Relaxed structures from a DFT study of an adlayer of cod on Cu(111)

They can include metastable forms and reference structures, such as a clean host or a free molecule. Learned potentials proposed many of the starting structures, and made any amorphous part.

A slab (C32Cu100H48), relaxed in rev-vdW-DF2 with the first 50 atoms held:
180
Lattice="12.7551 0 0 -6.3776 11.0463 0 0 0 25" pbc="T T F"
Cu 1.275 0.736 6
Cu 3.826 0.736 6
Cu 6.378 0.736 6
Cu 8.929 0.736 6
Cu 11.48 0.736 6
Cu 0 2.946 6
Cu 2.551 2.946 6
Cu 5.102 2.946 6
Cu 7.653 2.946 6
Cu 10.204 2.946 6
Cu -1.276 5.155 6
Cu 1.275 5.155 6
Cu 3.826 5.155 6
Cu 6.378 5.155 6
Cu 8.929 5.155 6
Cu -2.551 7.364 6
Cu 0 7.364 6
Cu 2.551 7.364 6
Cu 5.102 7.364 6
Cu 7.653 7.364 6
Cu -3.827 9.573 6
Cu -1.276 9.573 6
Cu 1.275 9.573 6
Cu 3.826 9.573 6
Cu 6.378 9.573 6
Cu 0 0 8.083
Cu 2.551 0 8.083
Cu 5.102 0 8.083
Cu 7.653 0 8.083
Cu 10.204 0 8.083
Cu -1.276 2.209 8.083
Cu 1.276 2.209 8.083
Cu 3.826 2.209 8.083
Cu 6.378 2.209 8.083
Cu 8.929 2.209 8.083
Cu -2.551 4.418 8.083
Cu 0 4.418 8.083
Cu 2.551 4.418 8.083
Cu 5.102 4.418 8.083
Cu 7.653 4.418 8.083
Cu -3.827 6.628 8.083
Cu -1.276 6.628 8.083
Cu 1.275 6.628 8.083
Cu 3.826 6.628 8.083
Cu 6.378 6.628 8.083
Cu -5.102 8.837 8.083
Cu -2.551 8.837 8.083
Cu 0 8.837 8.083
Cu 2.551 8.837 8.083
Cu 5.102 8.837 8.083
Cu 2.546 1.483 10.135
Cu 7.641 1.481 10.144
Cu -1.281 3.685 10.142
Cu 1.274 3.685 10.142
Cu 3.824 3.688 10.149
Cu 6.369 3.69 10.146
Cu 2.547 5.893 10.149
Cu 5.097 5.897 10.146
Cu -3.831 8.103 10.142
Cu -1.275 8.103 10.149
Cu 3.824 8.104 10.14
Cu 6.367 8.109 10.143
Cu -5.111 10.313 10.144
Cu -2.554 10.315 10.145
Cu 2.548 10.313 10.143
Cu -0.028 1.468 10.181
Cu 5.102 1.478 10.155
Cu 10.218 1.464 10.184
Cu 8.922 3.692 10.156
Cu -2.562 5.892 10.159
Cu -0.003 5.896 10.151
Cu 7.651 5.893 10.16
Cu 1.269 8.102 10.15
Cu -0.005 10.32 10.154
Cu 5.095 10.341 10.191
Cu 1.298 0.747 12.173
Cu 3.817 0.748 12.193
Cu 6.355 0.743 12.247
Cu 8.878 0.734 12.177
Cu 0.006 2.985 12.186
Cu 2.546 2.958 12.216
Cu 5.088 2.959 12.22
Cu 7.631 2.958 12.199
Cu 10.194 2.965 12.188
Cu -1.281 5.171 12.207
Cu 1.273 5.165 12.212
Cu 3.819 5.164 12.217
Cu 6.357 5.164 12.208
Cu -2.557 7.381 12.198
Cu -0.005 7.371 12.229
Cu 2.542 7.364 12.206
Cu 5.091 7.371 12.21
Cu 7.64 7.384 12.196
Cu -3.831 9.577 12.2
Cu -1.282 9.577 12.205
Cu 1.263 9.575 12.208
Cu 3.796 9.558 12.191
Cu 6.37 9.576 12.208
Cu 8.917 5.173 12.263
Cu 11.465 0.74 12.444
C 11.732 0.192 14.545
C 11.252 1.499 14.459
H -0.74 2.285 14.537
H 3.234 0.033 14.574
H 9.12 1.2 14.72
H 6.31 5.769 14.687
H 4.609 10.45 14.73
H 1.041 0.708 14.805
H 1.841 4.484 14.802
H 9.655 2.886 14.88
H 3.16 7.83 14.948
H -3.399 7.955 14.966
H -5.648 10.014 14.967
C 9.932 1.844 15.101
H -2.441 5.092 15.129
H -1.774 7.319 15.091
H 7.436 7.979 15.135
H 8.184 4.216 15.193
H 3.773 6.035 15.153
H 2.22 9.274 15.242
H -1.074 9.819 15.173
C -6.059 11.011 15.18
H 3.88 2.352 15.311
H 5.732 2.667 15.259
C -3.252 5.812 15.305
H 7.216 0.039 15.368
C 8.261 5.295 15.359
C -1.221 10.877 15.423
C 6.271 0.577 15.517
H 7.424 2.349 15.511
C -2.786 7.229 15.521
C 3.717 0.213 15.562
C 6.931 5.936 15.596
C 1.151 7.496 15.705
H 0.25 8.118 15.742
C 2.441 8.274 15.654
C 6.423 2.041 15.841
C 1.943 5.039 15.762
H -0.087 5.832 15.804
C 0.958 6.168 15.76
H 2.329 1.82 15.895
H 4.003 4.457 15.876
C 6.918 7.43 15.936
H 5.869 7.769 15.902
C 3.409 1.648 16.01
C 3.424 5.389 15.972
H -3.151 10.541 16.247
H 6.409 5.378 16.396
H 1.631 4.315 16.539
C 10.097 1.62 16.635
C 0.132 0.134 16.725
H 10.051 0.534 16.821
H 3.959 9.15 16.924
C -2.716 7.625 17.004
C 3.095 8.464 17.033
H 5.707 10.492 17.043
H -2.147 8.57 17.097
C -0.17 1.543 17.17
H 9.25 2.08 17.167
C 11.4 2.177 17.151
H -5.328 10.823 17.22
C 6.308 2.361 17.34
C 3.702 5.974 17.333
C 7.469 7.726 17.309
C 3.773 1.909 17.449
H 0.688 2.118 17.534
H -1.378 3.22 17.487
H 6.648 3.402 17.511
H -2.102 6.88 17.545
C -4.016 7.784 17.739
H 2.386 9.006 17.688
C 3.554 7.235 17.764
H 7.033 1.735 17.894
C 4.967 2.189 17.989
H 4.037 5.242 18.078
H 6.698 7.862 18.076
H 2.939 1.814 18.155
H 3.804 7.421 18.816
H -3.881 7.982 18.809
H 4.991 2.314 19.078

A slab (C32Cu100H48), relaxed in rev-vdW-DF2 with the first 50 atoms held:
180
Lattice="12.7551 0 0 -6.3776 11.0463 0 0 0 25" pbc="T T F"
Cu 1.275 0.736 6
Cu 3.826 0.736 6
Cu 6.378 0.736 6
Cu 8.929 0.736 6
Cu 11.48 0.736 6
Cu 0 2.946 6
Cu 2.551 2.946 6
Cu 5.102 2.946 6
Cu 7.653 2.946 6
Cu 10.204 2.946 6
Cu -1.276 5.155 6
Cu 1.275 5.155 6
Cu 3.826 5.155 6
Cu 6.378 5.155 6
Cu 8.929 5.155 6
Cu -2.551 7.364 6
Cu 0 7.364 6
Cu 2.551 7.364 6
Cu 5.102 7.364 6
Cu 7.653 7.364 6
Cu -3.827 9.573 6
Cu -1.276 9.573 6
Cu 1.275 9.573 6
Cu 3.826 9.573 6
Cu 6.378 9.573 6
Cu 0 0 8.083
Cu 2.551 0 8.083
Cu 5.102 0 8.083
Cu 7.653 0 8.083
Cu 10.204 0 8.083
Cu -1.276 2.209 8.083
Cu 1.276 2.209 8.083
Cu 3.826 2.209 8.083
Cu 6.378 2.209 8.083
Cu 8.929 2.209 8.083
Cu -2.551 4.418 8.083
Cu 0 4.418 8.083
Cu 2.551 4.418 8.083
Cu 5.102 4.418 8.083
Cu 7.653 4.418 8.083
Cu -3.827 6.628 8.083
Cu -1.276 6.628 8.083
Cu 1.275 6.628 8.083
Cu 3.826 6.628 8.083
Cu 6.378 6.628 8.083
Cu -5.102 8.837 8.083
Cu -2.551 8.837 8.083
Cu 0 8.837 8.083
Cu 2.551 8.837 8.083
Cu 5.102 8.837 8.083
Cu -0.006 1.475 10.14
Cu 7.65 1.476 10.144
Cu 3.823 3.685 10.141
Cu 6.379 3.686 10.137
Cu -2.556 5.892 10.139
Cu 5.103 5.896 10.139
Cu -1.277 8.106 10.13
Cu 1.273 8.108 10.145
Cu 3.821 8.109 10.136
Cu -5.109 10.31 10.139
Cu 0.001 10.313 10.145
Cu 2.545 10.314 10.148
Cu 5.096 10.308 10.144
Cu 2.556 1.468 10.157
Cu 5.091 1.47 10.163
Cu 10.197 1.479 10.156
Cu -1.285 3.68 10.151
Cu 1.271 3.693 10.153
Cu 8.927 3.684 10.152
Cu 0.005 5.891 10.158
Cu 2.542 5.894 10.159
Cu 7.649 5.922 10.189
Cu -3.85 8.09 10.179
Cu 6.397 8.089 10.191
Cu -2.554 10.319 10.158
Cu 1.256 0.748 12.194
Cu 6.377 0.738 12.203
Cu 8.914 0.737 12.212
Cu 11.466 0.736 12.2
Cu -0.008 2.946 12.195
Cu 7.644 2.948 12.203
Cu 10.199 2.947 12.248
Cu 2.547 2.95 12.189
Cu 5.099 2.958 12.195
Cu 6.357 5.148 12.194
Cu -1.277 5.155 12.194
Cu 3.825 5.158 12.196
Cu 8.928 5.154 12.191
Cu -2.519 7.369 12.168
Cu 0.004 7.375 12.201
Cu 2.537 7.385 12.205
Cu 5.054 7.367 12.179
Cu -3.838 9.595 12.176
Cu -1.273 9.573 12.192
Cu 1.268 9.581 12.228
Cu 3.812 9.583 12.215
Cu 6.366 9.591 12.2
Cu 3.82 0.746 12.285
Cu 1.278 5.158 12.265
Cu 7.647 7.375 12.472
C 7.766 6.668 14.525
C 7.574 8.048 14.554
H -1.757 9.282 14.575
H 6.87 6.042 14.655
H 5.416 8.312 14.746
H -4.266 8.639 14.666
H 8.335 0.969 14.75
H 9.259 5.092 14.756
H 4.077 6.176 14.775
H 11.793 0.739 14.925
H 0.58 4.115 14.911
H -2.878 6.747 14.941
H 5.929 1.608 14.972
H 2.905 1.918 14.968
H 0.183 2.049 15.034
H 4.967 3.066 14.975
H -0.835 5.949 14.963
H 0.45 7.129 14.96
H -3.844 10.711 15.011
H 2.859 4.013 15.078
C 9.012 6.094 15.144
C 3.791 1.302 15.168
C 1.071 5.056 15.184
C 6.354 8.633 15.23
H 6.378 9.734 15.185
C -2.808 11.019 15.212
C 2.411 4.989 15.301
H 2.222 7.801 15.3
H 3.925 10.632 15.322
H 0.053 10.832 15.329
C 5.055 2.071 15.449
H -1.495 3.683 15.45
C 0.123 6.198 15.449
C -0.703 1.619 15.532
C 10.941 2.635 15.511
C -1.881 9.882 15.509
C 9.618 2.422 15.604
H 8.974 3.309 15.582
C 8.847 1.149 15.724
C 3.415 6.035 15.66
C 2.871 7.402 16.093
H 3.718 8.099 16.15
H 0.078 9.276 16.132
C -0.49 10.218 16.059
C 3.222 10.917 16.119
H -2.401 9.203 16.21
H 2.476 10.109 16.155
H 8.033 1.313 16.453
H 4.073 5.627 16.452
C 8.747 6.018 16.683
H 6.067 7.071 16.701
C 6.37 8.132 16.706
H 7.794 5.479 16.837
H 0.613 0.546 16.877
C -0.283 1.195 16.95
C -0.153 6.45 16.938
C 5.314 2.282 16.95
H -0.997 7.163 17.02
H 6.165 2.983 17.066
H 9.533 5.396 17.14
H 5.617 8.693 17.283
H 4.448 2.813 17.39
H -0.528 5.514 17.396
C -4.038 7.369 17.354
C 2.204 7.373 17.445
C 7.719 8.27 17.361
C -0.538 10.842 17.432
H 0.07 2.092 17.492
C 3.884 11.011 17.47
C 11.439 0.515 17.804
C 5.586 1.064 17.788
C 0.973 6.965 17.786
H -3.115 7.651 17.871
H -4.847 9.222 17.87
H 2.848 7.699 18.272
H -0.37 10.136 18.253
H 3.293 10.594 18.295
H 11.71 0.473 18.866
H 5.587 1.272 18.865
H 0.725 7.012 18.853

A slab (C32Cu100H48), relaxed in rev-vdW-DF2 with the first 50 atoms held:
180
Lattice="12.7551 0 0 -6.3776 11.0463 0 0 0 25" pbc="T T F"
Cu 1.275 0.736 6
Cu 3.826 0.736 6
Cu 6.378 0.736 6
Cu 8.929 0.736 6
Cu 11.48 0.736 6
Cu 0 2.946 6
Cu 2.551 2.946 6
Cu 5.102 2.946 6
Cu 7.653 2.946 6
Cu 10.204 2.946 6
Cu -1.276 5.155 6
Cu 1.275 5.155 6
Cu 3.826 5.155 6
Cu 6.378 5.155 6
Cu 8.929 5.155 6
Cu -2.551 7.364 6
Cu 0 7.364 6
Cu 2.551 7.364 6
Cu 5.102 7.364 6
Cu 7.653 7.364 6
Cu -3.827 9.573 6
Cu -1.276 9.573 6
Cu 1.275 9.573 6
Cu 3.826 9.573 6
Cu 6.378 9.573 6
Cu 0 0 8.083
Cu 2.551 0 8.083
Cu 5.102 0 8.083
Cu 7.653 0 8.083
Cu 10.204 0 8.083
Cu -1.276 2.209 8.083
Cu 1.276 2.209 8.083
Cu 3.826 2.209 8.083
Cu 6.378 2.209 8.083
Cu 8.929 2.209 8.083
Cu -2.551 4.418 8.083
Cu 0 4.418 8.083
Cu 2.551 4.418 8.083
Cu 5.102 4.418 8.083
Cu 7.653 4.418 8.083
Cu -3.827 6.628 8.083
Cu -1.276 6.628 8.083
Cu 1.275 6.628 8.083
Cu 3.826 6.628 8.083
Cu 6.378 6.628 8.083
Cu -5.102 8.837 8.083
Cu -2.551 8.837 8.083
Cu 0 8.837 8.083
Cu 2.551 8.837 8.083
Cu 5.102 8.837 8.083
Cu -0.008 1.476 10.14
Cu 7.649 1.477 10.144
Cu 3.822 3.685 10.141
Cu 6.377 3.686 10.138
Cu -2.558 5.893 10.139
Cu 5.102 5.897 10.139
Cu -1.279 8.107 10.13
Cu 1.271 8.109 10.145
Cu 3.82 8.11 10.135
Cu -5.111 10.311 10.139
Cu 0 10.314 10.145
Cu 2.543 10.315 10.148
Cu 5.095 10.309 10.144
Cu 2.554 1.469 10.156
Cu 5.09 1.471 10.163
Cu 10.195 1.48 10.156
Cu -1.286 3.682 10.151
Cu 1.27 3.694 10.154
Cu 8.925 3.685 10.152
Cu 0.004 5.892 10.159
Cu 2.54 5.895 10.16
Cu 7.647 5.923 10.189
Cu -3.852 8.091 10.179
Cu 6.395 8.091 10.19
Cu -2.555 10.319 10.157
Cu 6.374 0.74 12.204
Cu 8.912 0.739 12.212
Cu 11.463 0.739 12.201
Cu 1.254 0.75 12.194
Cu -0.011 2.948 12.195
Cu 10.196 2.95 12.248
Cu 2.545 2.952 12.19
Cu 5.097 2.959 12.197
Cu 7.641 2.95 12.203
Cu 6.355 5.149 12.194
Cu -1.281 5.157 12.194
Cu 3.823 5.158 12.196
Cu 8.925 5.157 12.193
Cu -2.525 7.371 12.17
Cu 0 7.378 12.2
Cu 2.534 7.386 12.204
Cu 5.049 7.368 12.177
Cu -3.84 9.597 12.175
Cu -1.276 9.575 12.193
Cu 1.265 9.583 12.228
Cu 3.808 9.585 12.213
Cu 6.363 9.593 12.2
Cu 3.817 0.748 12.28
Cu 1.275 5.16 12.268
Cu 7.639 7.378 12.473
C 7.737 6.69 14.531
C 7.518 8.066 14.553
H -1.831 9.313 14.571
H 8.287 1.028 14.723
H 6.851 6.048 14.655
H 5.352 8.287 14.729
H -4.335 8.676 14.67
H 9.255 5.143 14.777
H 4.019 6.226 14.779
H 11.743 0.756 14.907
H 0.543 4.126 14.888
H -0.894 5.941 14.948
H 5.88 1.636 14.97
H 2.86 1.959 14.985
H 0.149 2.051 15.04
H 4.926 3.099 14.993
H -2.912 6.809 14.962
H 0.377 7.137 14.952
H -3.899 10.754 15.02
H 2.823 4.051 15.059
C 3.515 0.01 15.22
C 3.744 1.338 15.181
C 1.022 5.071 15.168
C 8.988 6.141 15.16
C 6.281 8.629 15.217
H 6.281 9.73 15.168
C 2.362 5.019 15.288
H 2.141 7.829 15.299
H 3.86 10.662 15.286
H 0 10.85 15.306
C 0.06 6.2 15.436
C -0.745 1.624 15.527
C 5.013 2.1 15.459
C 10.911 2.654 15.516
H -1.511 3.698 15.473
C -1.94 9.913 15.506
C 9.585 2.456 15.6
H 8.953 3.352 15.588
C 8.798 1.191 15.7
C 3.352 6.075 15.658
C -0.539 10.237 16.041
C 2.793 7.434 16.094
H 0.022 9.289 16.102
H 2.4 10.146 16.105
C 3.156 10.946 16.082
H 3.632 8.14 16.155
H -2.456 9.237 16.213
H 7.984 1.355 16.428
H 4.009 5.67 16.453
C 8.712 6.065 16.697
H 6.013 7.068 16.692
C 6.296 8.134 16.696
H 7.766 5.511 16.844
H 0.55 0.514 16.862
C -0.337 1.176 16.941
C -0.222 6.442 16.927
C 5.287 2.298 16.959
H -1.077 7.143 17.009
H 6.139 3 17.071
H 9.504 5.457 17.163
H 5.529 8.682 17.266
H 4.426 2.826 17.412
H -0.585 5.499 17.38
C -4.103 7.417 17.364
C 2.122 7.394 17.444
C 7.638 8.3 17.36
C -0.564 10.854 17.417
C 3.812 11.016 17.438
H 0.028 2.061 17.497
C 11.373 0.5 17.784
C 5.569 1.075 17.785
C 0.895 6.969 17.779
H -3.188 7.719 17.887
H -4.95 9.257 17.868
H -0.384 10.143 18.232
H 2.757 7.726 18.273
H 3.211 10.599 18.256
H 11.638 0.443 18.846
H 0.643 7.01 18.846
H 5.589 1.277 18.862

A slab (C32Cu100H48), relaxed in rev-vdW-DF2 with the first 50 atoms held:
180
Lattice="12.7551 0 0 -6.3776 11.0463 0 0 0 25" pbc="T T F"
Cu 1.275 0.736 6
Cu 3.826 0.736 6
Cu 6.378 0.736 6
Cu 8.929 0.736 6
Cu 11.48 0.736 6
Cu 0 2.946 6
Cu 2.551 2.946 6
Cu 5.102 2.946 6
Cu 7.653 2.946 6
Cu 10.204 2.946 6
Cu -1.276 5.155 6
Cu 1.275 5.155 6
Cu 3.826 5.155 6
Cu 6.378 5.155 6
Cu 8.929 5.155 6
Cu -2.551 7.364 6
Cu 0 7.364 6
Cu 2.551 7.364 6
Cu 5.102 7.364 6
Cu 7.653 7.364 6
Cu -3.827 9.573 6
Cu -1.276 9.573 6
Cu 1.275 9.573 6
Cu 3.826 9.573 6
Cu 6.378 9.573 6
Cu 0 0 8.083
Cu 2.551 0 8.083
Cu 5.102 0 8.083
Cu 7.653 0 8.083
Cu 10.204 0 8.083
Cu -1.276 2.209 8.083
Cu 1.276 2.209 8.083
Cu 3.826 2.209 8.083
Cu 6.378 2.209 8.083
Cu 8.929 2.209 8.083
Cu -2.551 4.418 8.083
Cu 0 4.418 8.083
Cu 2.551 4.418 8.083
Cu 5.102 4.418 8.083
Cu 7.653 4.418 8.083
Cu -3.827 6.628 8.083
Cu -1.276 6.628 8.083
Cu 1.275 6.628 8.083
Cu 3.826 6.628 8.083
Cu 6.378 6.628 8.083
Cu -5.102 8.837 8.083
Cu -2.551 8.837 8.083
Cu 0 8.837 8.083
Cu 2.551 8.837 8.083
Cu 5.102 8.837 8.083
Cu 5.093 1.48 10.141
Cu 7.645 1.479 10.146
Cu 10.196 1.474 10.127
Cu 1.272 3.682 10.131
Cu 6.368 3.687 10.148
Cu 8.914 3.684 10.142
Cu 2.552 5.892 10.146
Cu 7.639 5.894 10.137
Cu -3.836 8.098 10.134
Cu -1.279 8.104 10.141
Cu 3.826 8.103 10.143
Cu -2.554 10.318 10.136
Cu 0.009 1.457 10.164
Cu 2.527 1.455 10.169
Cu -1.284 3.692 10.16
Cu 3.818 3.689 10.16
Cu -2.55 5.883 10.165
Cu -0.02 5.889 10.155
Cu 5.092 5.897 10.162
Cu 1.272 8.112 10.153
Cu 6.377 8.13 10.175
Cu -5.114 10.315 10.172
Cu 0.006 10.312 10.161
Cu 2.545 10.31 10.158
Cu 5.122 10.304 10.17
Cu 3.832 0.74 12.199
Cu 8.905 0.749 12.202
Cu 6.365 0.753 12.209
Cu 11.425 0.762 12.17
Cu 2.534 2.941 12.189
Cu 5.091 2.949 12.213
Cu 10.169 2.945 12.183
Cu -0.009 2.952 12.174
Cu 7.629 2.952 12.221
Cu 1.259 5.156 12.169
Cu 6.363 5.158 12.22
Cu 8.899 5.154 12.196
Cu 7.651 7.35 12.192
Cu -2.553 7.363 12.193
Cu -0.005 7.372 12.19
Cu 2.544 7.373 12.188
Cu 5.099 7.378 12.21
Cu -3.783 9.546 12.165
Cu -1.275 9.579 12.201
Cu 3.824 9.577 12.199
Cu -1.294 5.159 12.305
Cu 3.815 5.166 12.261
Cu 1.272 9.583 12.272
Cu 1.263 0.719 12.354
Cu 6.404 9.586 12.382
C 1.108 0.215 14.424
H 10.085 2.831 14.527
C 6.784 10.018 14.452
H 2.19 0.111 14.591
H -0.495 1.64 14.713
H 2.229 4.269 14.727
H -1.32 9.997 14.721
H 5.708 10.109 14.68
H 4.531 3.091 14.803
H 2.401 6.567 14.784
H -0.42 3.855 14.889
H -0.278 6.141 14.885
H 6.986 7.894 14.903
H -4.241 8.796 14.877
H 1.132 2.288 15.01
H -3.292 6.524 15.007
H 2.626 9.025 15.005
H 8.25 0.897 15.118
C 0.492 1.4 15.142
C -1.353 4.383 15.114
H 8.574 4.793 15.065
C -1.274 5.728 15.091
H -2.013 7.716 15.06
H 0.461 8.271 15.06
H 9.829 0.146 15.177
C 3.152 4.668 15.172
C 3.259 6.01 15.187
C 7.45 8.859 15.165
H 6.311 1.054 15.34
H 4.332 7.847 15.278
C 0.601 9.331 15.311
C 1.872 9.775 15.269
C 10.256 3.475 15.423
C -2.319 6.739 15.468
C 8.812 0.086 15.605
H 5.343 6.45 15.584
C -0.677 10.04 15.629
C 4.087 3.613 15.679
H 8.165 3.271 15.818
C 8.911 4.084 15.839
C 4.345 6.863 15.78
C 5.782 0.451 16.096
H 4.752 0.842 16.114
H 5.899 4.735 16.107
H 3.474 2.841 16.184
H 10.592 2.77 16.208
H -1.22 9.451 16.392
C 5.214 4.054 16.629
C 0.316 1.08 16.656
C 7.329 9.089 16.704
H 12.212 0.396 16.763
H 5.814 3.164 16.872
H 6.27 9.309 16.926
C -2.476 6.865 16.991
C 8.916 0.341 17.117
C 1.548 0.455 17.247
H 0.058 2.011 17.189
C 8.916 4.677 17.228
H -2.958 7.832 17.22
H 7.564 8.139 17.212
C -4.548 10.188 17.24
H 9.543 1.238 17.287
C 4.133 7.08 17.288
H 3.134 7.532 17.439
C 6.366 0.59 17.48
H -1.473 6.937 17.456
H -3.58 9.878 17.647
H 3.106 10.558 17.581
H 2.298 1.142 17.657
C -3.255 5.791 17.694
H 4.848 7.842 17.651
C 7.642 0.52 17.89
C 4.694 4.638 17.919
H 8.391 4.07 17.975
C 4.238 5.873 18.177
H 5.62 0.719 18.274
H 4.654 3.928 18.754
H -3.366 5.976 18.769
H 7.807 0.617 18.97
H 3.889 6.057 19.2

A slab (C40Cu100H60), relaxed in rev-vdW-DF2 with the first 50 atoms held:
200
Lattice="12.7551 0 0 -6.3776 11.0463 0 0 0 25" pbc="T T F"
Cu 1.275 0.736 6
Cu 3.826 0.736 6
Cu 6.378 0.736 6
Cu 8.929 0.736 6
Cu 11.48 0.736 6
Cu 0 2.946 6
Cu 2.551 2.946 6
Cu 5.102 2.946 6
Cu 7.653 2.946 6
Cu 10.204 2.946 6
Cu -1.276 5.155 6
Cu 1.275 5.155 6
Cu 3.826 5.155 6
Cu 6.378 5.155 6
Cu 8.929 5.155 6
Cu -2.551 7.364 6
Cu 0 7.364 6
Cu 2.551 7.364 6
Cu 5.102 7.364 6
Cu 7.653 7.364 6
Cu -3.827 9.573 6
Cu -1.276 9.573 6
Cu 1.275 9.573 6
Cu 3.826 9.573 6
Cu 6.378 9.573 6
Cu 0 0 8.083
Cu 2.551 0 8.083
Cu 5.102 0 8.083
Cu 7.653 0 8.083
Cu 10.204 0 8.083
Cu -1.276 2.209 8.083
Cu 1.276 2.209 8.083
Cu 3.826 2.209 8.083
Cu 6.378 2.209 8.083
Cu 8.929 2.209 8.083
Cu -2.551 4.418 8.083
Cu 0 4.418 8.083
Cu 2.551 4.418 8.083
Cu 5.102 4.418 8.083
Cu 7.653 4.418 8.083
Cu -3.827 6.628 8.083
Cu -1.276 6.628 8.083
Cu 1.275 6.628 8.083
Cu 3.826 6.628 8.083
Cu 6.378 6.628 8.083
Cu -5.102 8.837 8.083
Cu -2.551 8.837 8.083
Cu 0 8.837 8.083
Cu 2.551 8.837 8.083
Cu 5.102 8.837 8.083
Cu -0.013 1.477 10.134
Cu 2.535 1.482 10.119
Cu 1.258 3.694 10.134
Cu 3.819 3.685 10.132
Cu 6.365 3.692 10.123
Cu -2.562 5.896 10.135
Cu -0.015 5.895 10.143
Cu 2.54 5.898 10.138
Cu 7.646 5.893 10.131
Cu -1.286 8.109 10.132
Cu 1.257 8.116 10.126
Cu 2.542 10.314 10.136
Cu 5.084 10.317 10.12
Cu 5.113 1.464 10.175
Cu 7.619 1.468 10.178
Cu 10.189 1.509 10.173
Cu -1.31 3.676 10.192
Cu 8.944 3.67 10.183
Cu 5.089 5.925 10.184
Cu -3.836 8.135 10.173
Cu 3.839 8.089 10.186
Cu 6.346 8.088 10.175
Cu -5.091 10.297 10.181
Cu -2.579 10.302 10.173
Cu -0.011 10.351 10.175
Cu 3.757 0.76 12.141
Cu 8.92 0.742 12.17
Cu 11.473 0.74 12.162
Cu 1.25 0.761 12.183
Cu 0.013 2.956 12.189
Cu 2.527 2.966 12.187
Cu 5.082 2.973 12.174
Cu 7.609 2.971 12.16
Cu -1.296 5.173 12.208
Cu 1.246 5.165 12.202
Cu 3.789 5.154 12.179
Cu 6.365 5.17 12.18
Cu 8.916 5.173 12.182
Cu -2.557 7.373 12.178
Cu -0.025 7.375 12.202
Cu 2.484 7.375 12.163
Cu 7.648 7.366 12.162
Cu -1.271 9.574 12.166
Cu 1.259 9.589 12.186
Cu 3.801 9.582 12.193
Cu 6.313 9.577 12.153
Cu 6.33 0.759 12.495
Cu 10.206 2.952 12.508
Cu 5.065 7.361 12.52
Cu -3.843 9.594 12.47
C 6.158 0.1 14.536
C 6.059 1.496 14.542
H 3.902 1.846 14.54
C 10.019 2.128 14.52
H 4.035 5.865 14.546
C 4.987 6.418 14.518
H 7.863 8.334 14.527
C -3.913 8.833 14.476
H 8.949 1.893 14.585
C 10.356 3.473 14.64
H 1.579 5.792 14.592
C 4.874 7.805 14.625
C -3.938 10.225 14.563
H -1.175 10.608 14.568
H -6.041 10.722 14.584
H 10.841 0.114 14.686
H 8.458 4.52 14.689
H -2.676 7.069 14.714
H 2.724 8.063 14.706
H 6.981 2.046 14.762
H -1.337 3.689 14.806
H 6.284 4.692 14.802
H -2.98 10.705 14.773
H 5.798 8.348 14.855
H 4.869 3.237 15.03
H 0.941 9.381 14.98
H -0.806 1.435 15.129
C 4.808 2.141 15.1
H 7.053 6.256 15.131
H -1.866 8.584 15.142
H 1.842 10.899 15.141
H 1.398 0.96 15.186
C 10.902 1.103 15.169
C 6.107 5.698 15.217
C -2.834 8.056 15.176
H 3.645 9.481 15.222
C -5.129 10.913 15.173
C 9.374 4.412 15.291
H -0.64 6.322 15.323
C 3.629 8.383 15.251
C 0.858 10.434 15.301
H 2.734 3.835 15.407
H -2.94 5.409 15.395
C 1.19 5.258 15.471
C 1.833 4.178 15.927
C -0.049 5.811 16.103
H 8.307 2.991 16.533
H -0.677 4.999 16.504
H 6.939 9.349 16.497
H 4.295 0.634 16.556
H 9.335 0.839 16.637
C 4.652 1.675 16.577
H 8.392 7.524 16.615
C -3.323 7.895 16.649
C -5.349 10.34 16.608
C 10.425 0.994 16.651
C 8.992 3.84 16.69
H 4.653 5.178 16.744
C 5.681 5.582 16.717
H 3.151 6.827 16.674
C 3.538 7.858 16.716
H 0.794 7.668 16.776
C 0.461 10.473 16.813
H -0.547 10.028 16.895
H 10.862 0.086 17.098
H 3.868 2.274 17.064
H 1.675 2.368 17.063
C 1.388 3.43 17.145
H -2.732 7.108 17.145
H -6.075 10.977 17.14
H 0.291 3.448 17.218
H 8.43 4.609 17.244
H 6.325 4.837 17.208
C 0.235 6.822 17.217
H 2.794 8.454 17.268
C 5.921 1.746 17.378
H 1.142 9.807 17.367
C -4.097 10.208 17.435
C 6.857 0.786 17.466
C 10.766 2.188 17.504
C 10.169 3.393 17.52
C 5.756 6.885 17.469
H -0.723 7.273 17.534
C 4.841 7.869 17.465
C -3.245 9.168 17.453
H 6.105 2.68 17.92
H 5.067 8.771 18.046
H 2.527 0.017 18.074
H 7.734 1.005 18.086
H 6.669 7.047 18.053
H -2.37 9.257 18.107
H -1.135 2.052 18.175
H -2.168 4.145 18.2
H 3.086 3.941 18.391
C 1.979 3.977 18.451
C 0.959 6.427 18.477
C 1.622 5.355 18.944
H 0.952 7.268 19.184
H 1.729 3.271 19.266
H 2.04 5.511 19.947
